Relaxed structures: amorphous Si67Ca33 oxynitride with 33% N

A learned potential made each cell by melting and quenching, and DFT then relaxed it at 0 K.

A cell of the glass, with its volume free (Ca14N20O40Si28), relaxed in r2SCAN+rVV10:
102
Lattice="10.8537 0 0 0 10.8537 0 0 0 10.8537" pbc="T T T"
O 1.589 2.254 0.103
O 2.251 7.424 0.112
O 7.795 5.873 0.357
Ca 0.112 7.886 0.45
Ca 5.272 7.127 0.519
Si 7.917 9.112 0.484
Ca 2.666 5.156 0.573
O 3.571 10.022 0.74
O 8.992 10.149 1.05
Ca 1.45 0.437 1.325
O 5.01 1.285 1.425
Si 10.581 4.893 1.357
N 9.333 3.796 1.51
Si 8.183 6.393 1.934
N 7.414 7.949 1.874
O 9.849 6.4 1.984
Si 4.332 10.73 2.04
O 6.943 2.891 2.11
O 1.087 4.754 2.204
O 3.646 6.649 2.277
N 1.344 8.577 2.42
Si 5.402 2.454 2.584
O 5.594 9.818 2.55
Ca 8.766 0.719 2.75
O 4.379 3.685 2.655
Si 8.294 3.675 2.834
N 3.108 0.298 3.085
Si 2.554 7.566 3.123
O 0.075 0.169 3.165
Si 6.75 8.865 3.154
N 7.727 5.36 3.307
Ca 5.229 5.605 3.641
Si 0.527 9.492 3.559
O 5.512 1.574 3.935
Ca 2.378 4.191 3.902
O 7.907 9.762 3.885
N 8.884 2.678 4.04
O 3.545 8.568 4.017
O 10.057 8.68 4.055
O 6.195 7.788 4.235
O 1.876 6.579 4.262
Ca 10.531 6.361 4.402
Si 3.153 10.117 4.397
O 0.587 3.385 4.871
O 1.546 9.861 4.891
Si 9.846 3.364 5.224
Si 8.853 9.133 5.23
Ca 0.708 1.104 5.257
Si 7.606 5.162 5.292
N 6.386 4.019 5.392
O 3.867 5.098 5.41
Si 5.184 1.326 5.53
N 4.138 10.757 5.659
N 9.179 4.801 5.821
Si 6.22 7.936 5.924
O 9.376 7.676 6.006
O 9.739 10.361 5.953
O 4.269 2.599 6.126
Si 4.913 4.127 6.201
N 7.368 9.177 6.233
N 6.895 6.412 6.309
N 6.598 1.144 6.384
Ca 2.782 6.86 6.366
O 9.923 2.24 6.539
N 4.693 8.107 6.571
Si 4.257 9.662 7.019
Si 6.976 10.582 7.133
O 0.651 6.635 7.176
Ca 7.651 2.898 7.322
Si 10.14 7.44 7.415
O 2.657 9.708 7.579
Si 9.815 10.349 7.611
N 5.104 4.804 7.834
Si 6.402 5.962 7.901
N 0.274 0.47 8.101
Si 10.627 2.166 8.079
O 10.329 8.903 8.101
N 5.576 10.144 8.086
O 8.345 10.844 8.104
N 1.174 3.038 8.244
Ca 10.791 4.907 8.588
O 9.356 6.623 8.58
Si 1.804 10.634 8.614
O 7.542 5.121 8.831
O 2.836 1.001 9.013
O 9.399 2.776 8.955
N 6.602 7.331 8.963
Si 5.785 8.854 9.262
Si 4.941 4.054 9.405
Si 2.151 2.488 9.477
O 5.99 2.795 9.496
O 3.417 3.5 9.611
N 4.228 8.376 9.604
Si 8.059 6.674 9.662
Ca 5.134 0.758 9.974
O 1.626 9.742 10.002
O 8.77 8.004 10.447
Si 2.962 8.794 10.525
Ca 7.904 3.533 10.574
O 4.998 5.114 10.616
N 6.527 9.612 10.581
O 0.183 5.406 10.733

A cell of the glass, with its volume free (Ca14N20O42Si29), relaxed in r2SCAN+rVV10:
105
Lattice="11.0412 0 0 0 11.0412 0 0 0 11.0412" pbc="T T T"
Si 0.751 5.956 0.218
O 8.3 1.531 0.398
O 6.314 8.388 0.385
Si 7.061 5.036 0.45
O 2.294 5.746 0.619
O 0.145 7.374 0.601
Si 6.638 1.919 0.739
O 2.294 9.282 0.814
O 11.012 4.757 1.016
N 8.397 5.794 1.047
Ca 3.795 7.868 1.278
O 5.762 5.294 1.555
Si 1.936 1.065 1.661
Ca 10.141 1.352 1.894
O 1.201 2.455 1.903
Si 9.589 4.957 1.865
O 9.582 9.973 1.906
O 3.506 1.002 2.214
Ca 7.748 7.89 2.162
N 6.197 1.988 2.319
Ca 0.541 8.839 2.291
O 9.222 3.482 2.395
O 3.994 3.616 2.401
Ca 1.706 4.37 2.641
O 1.174 11.029 2.58
Si 4.618 2.072 2.74
Si 4.935 4.892 2.9
O 10.209 5.982 3.036
O 3.77 6.056 2.97
O 2.684 8.402 3.254
Si 9.024 10.138 3.417
O 7.441 9.886 3.455
Si 2.864 7.021 4.055
N 9.562 0.523 4.214
O 9.62 8.707 4.161
Ca 2.776 10.51 4.187
N 7.543 6.838 4.282
O 4.41 2.121 4.386
Ca 8.698 2.896 4.436
N 5.764 4.563 4.377
Si 10.935 5.711 4.481
N 1.475 6.305 4.564
N 11.027 4.035 4.708
O 4.041 7.234 5.125
Si 8.778 7.642 5.103
Si 5.534 3.004 5.202
Si 6.815 5.695 5.245
O 4.848 10.102 5.264
O 0.787 10.203 5.419
Ca 6.934 10.881 5.362
Si 10.681 0.308 5.494
O 6.824 2.115 5.455
N 9.955 6.458 5.696
O 7.995 4.659 5.948
N 0.552 1.683 6.046
Si 0.527 3.419 6.145
O 3.09 0.319 6.542
N 8.086 8.533 6.512
Si 4.488 7.062 6.643
N 2.229 3.313 6.743
O 4.905 3.424 6.654
N 6.1 6.501 6.675
Si 4.438 10.228 6.799
Si 2.05 1.577 6.885
Si 9.228 5.369 6.875
N 9.683 11.005 6.923
Ca 0.96 6.611 7.095
O 3.502 5.773 7.179
Si 3.597 4.128 7.388
N 10.58 4.289 7.417
N 4.073 8.588 7.403
Si 9.297 9.387 7.363
Si 7.374 7.267 7.59
O 10.58 8.463 7.588
Ca 1.282 9.824 7.693
O 5.509 10.978 7.747
N 8.59 6.256 8.127
O 1.794 1.077 8.416
Si 9.232 0.591 8.488
Ca 5.627 2.108 8.617
O 1.897 7.733 8.652
N 7.971 1.653 8.751
O 3.909 3.699 8.898
O 6.699 8.102 8.856
O 8.771 9.993 8.894
Si 3.358 8.295 8.977
Si 10.782 4.184 9.155
O 10.458 1.127 9.44
O 3.117 9.88 9.456
Si 0.969 1.564 9.728
O 0.938 3.187 9.658
O 0.282 5.665 9.652
Ca 10.192 8.007 9.803
O 0.518 9.784 9.848
Ca 6.598 10.332 9.765
O 9.449 3.714 9.937
N 4.267 7.351 10.004
Si 8.278 2.612 10.116
Si 5.925 7.447 10.165
O 6.372 5.887 10.259
Ca 4.092 4.993 10.597
Si 1.894 10.126 10.583
O 5.751 1.052 10.733
N 6.899 3.438 10.85
N 1.765 0.778 11.005

A cell of the glass, with its volume free (Ca14N20O40Si28), relaxed in r2SCAN+rVV10:
102
Lattice="11.1901 0 0 0 11.1901 0 0 0 11.1901" pbc="T T T"
O 6.469 2.051 0.067
O 10.234 4.613 0.077
Si 6.333 0.408 0.23
Si 0.634 4.621 0.199
Si 2.1 1.999 0.313
Si 8.373 7.282 0.627
N 7.828 8.846 0.703
O 10.104 10.611 0.663
N 1.447 0.565 0.795
O 3.647 2.438 0.821
Si 7.094 3.323 0.832
O 3.54 5.205 0.774
O 1.255 3.302 0.914
Si 2.616 6.599 0.921
N 1.076 5.915 1.325
O 9.859 7.248 1.41
Si 4.011 3.856 1.599
N 5.74 4.025 1.641
N 7.457 6.272 1.731
O 6.281 0.147 1.821
O 3.282 7.773 1.868
O 8.22 3.042 2.001
Si 10.936 6.426 2.284
Si 6.178 5.44 2.51
Ca 10.903 0.254 2.808
Ca 7.255 9.684 2.849
Ca 5.033 1.594 2.925
O 10.701 2.471 2.877
N 9.898 5.128 2.937
Si 9.471 3.43 3.023
O 4.833 6.144 2.991
O 3.506 3.612 3.083
Si 8.429 5.993 3.127
O 9.567 9.673 3.167
Si 4.111 7.575 3.331
Ca 1.35 3.59 3.606
N 0.168 7.433 3.63
O 5.293 8.643 3.667
N 7.142 5.156 3.933
O 8.626 7.392 3.933
Si 9.981 8.418 4.042
O 3.95 0.527 4.435
N 2.989 7.57 4.534
O 6.393 2.409 4.579
O 8.883 3.325 4.6
Si 1.447 6.988 4.795
Si 7.341 3.757 4.853
O 10.412 0.322 5.1
O 1.813 2.067 5.132
O 1.377 5.369 5.071
Ca 3.881 9.643 5.401
N 7.547 10.421 5.513
Si 3.209 1.421 5.562
Ca 7.128 8.044 5.563
N 9.799 8.873 5.665
Si 9.283 10.575 5.767
O 4.25 2.677 6.068
Si 5.879 2.439 6.224
O 1.012 7.699 6.198
O 6.701 3.901 6.372
Ca 3.132 4.813 6.526
O 2.977 0.413 6.814
Ca 0.656 0.95 6.913
N 5.26 8.432 6.905
Si 10.895 8.407 6.883
Si 7.303 11.11 7.081
N 6.304 1.269 7.29
Ca 10.779 4.953 7.267
N 9.026 0.019 7.447
O 1.376 3.522 7.603
N 0.209 9.796 7.668
O 7.734 7.772 7.921
O 3.291 6.7 7.979
N 10.38 7.192 7.986
Si 4.102 8.074 8.108
Si 6.363 8.588 8.217
O 6.638 10.179 8.344
Ca 4.431 0.288 8.56
Si 10.172 10.475 8.604
O 3.678 4.045 8.709
N 9.37 4.069 8.693
O 3.291 9.334 8.696
Si 2.164 3.587 9.003
Si 9.096 7.669 8.965
Ca 1.311 8.06 9.104
Ca 8.771 1.916 9.171
O 5.38 7.853 9.331
N 10.772 0.553 9.565
N 9.331 9.273 9.572
Ca 4.422 5.765 9.811
O 2.189 2.191 9.862
O 1.394 4.748 9.949
Si 9.038 4.869 10.078
N 8.671 6.591 10.245
O 7.8 0.063 10.733
O 2.792 7.25 10.672
O 1.064 9.551 10.666
O 5.004 11.061 10.691
O 7.702 4.202 10.839
Si 0.31 10.97 10.93
Si 8.778 9.939 11.063
Ca 3.221 9.608 11.177

A cell of the glass, with its volume free (Ca14N20O42Si29), relaxed in r2SCAN+rVV10:
105
Lattice="11.1815 0 0 0 11.1815 0 0 0 11.1815" pbc="T T T"
O 8.311 11.077 0.001
N 10.976 6.77 0.175
Si 2.439 9.946 0.28
Si 0.835 5.43 0.522
Ca 4.15 5.827 0.482
N 8.348 7.711 0.557
N 4.037 9.671 0.612
Ca 10.627 11.03 0.645
O 4.04 1.445 0.753
O 11.121 4.086 0.788
Si 7.862 2.745 1.328
Si 9.802 7.314 1.276
O 9.493 2.124 1.423
Si 7.531 11.019 1.404
O 1.47 10.383 1.515
N 6.494 9.684 1.642
O 1.868 5.7 1.734
Si 7.238 8.134 1.746
N 6.819 1.372 1.845
O 6.009 7.059 1.89
Si 10.851 2.964 1.973
Si 5.03 1.496 2.079
Si 4.786 9.766 2.091
N 7.806 4.154 2.242
O 10.459 8.6 2.171
O 0.954 2.091 2.294
O 9.806 6.111 2.368
Ca 1.623 8.103 2.453
O 8.817 10.681 2.476
O 4.644 2.828 2.876
N 4.587 0.086 2.969
Si 9.103 4.82 3.03
O 4.229 5.623 3.013
Ca 2.593 3.863 3.235
Si 5.051 6.974 3.252
N 8.115 8.198 3.333
N 4.304 8.504 3.263
Si 9.436 9.338 3.294
N 10.352 3.727 3.46
Ca 1.334 0.295 3.671
Ca 5.987 4.235 3.87
Ca 8.681 0.987 4.316
O 1.999 9.359 4.297
O 6.198 6.62 4.392
O 10.275 10.023 4.443
O 8.519 5.512 4.477
Si 4.368 0.435 4.645
Si 7.756 7.131 4.615
Si 3.448 8.864 4.802
O 3.03 1.252 4.954
Si 11.052 3.194 5.014
O 10.81 1.563 5.067
N 7.624 2.923 5.128
O 1.421 3.583 5.149
O 5.725 1.066 5.285
O 4.326 10.157 5.41
Si 8.456 4.2 5.779
N 3.669 7.599 5.801
Si 6.372 2.31 6.132
N 8.024 7.8 6.081
O 8.068 10.906 6.064
N 10.075 3.982 6.234
N 5.214 3.506 6.425
Ca 6.192 9.248 6.483
Ca 10.728 10.986 6.638
Ca 2.634 2.559 6.883
N 7.612 5.112 6.89
Si 8.239 6.681 7.278
Si 4.03 7.2 7.347
Si 5.997 4.656 7.371
O 7.075 1.705 7.508
Si 7.806 0.235 7.574
N 5.379 6.171 7.589
O 9.809 6.363 7.599
Si 10.336 4.799 7.749
O 1.224 0.789 7.803
O 0.776 4.837 7.955
O 2.939 6.227 8.106
O 9.233 0.272 8.338
N 4.788 8.401 8.421
O 6.833 10.375 8.373
O 7.57 7.276 8.706
Si 1.575 5.941 8.822
O 6.384 4.115 8.88
Si 5.837 7.139 8.926
O 0.787 7.36 8.934
O 9.612 4.209 9.047
Si 1.537 0.997 9.394
N 2.69 2.234 9.474
Ca 4.812 10.409 9.612
Ca 9.428 2.09 9.723
Ca 8.477 9.363 9.744
O 5.372 1.667 9.76
O 2.313 10.786 10.045
Si 6.156 3.093 10.081
O 0.203 1.203 10.289
O 10.633 9.279 10.29
O 1.815 5.367 10.359
Ca 8.044 5.461 10.408
O 5.82 6.5 10.389
Si 0.437 8.038 10.359
Si 3.943 2.249 10.51
N 7.581 3.092 10.9
O 4.745 3.701 10.862
O 1.839 8.4 11.138
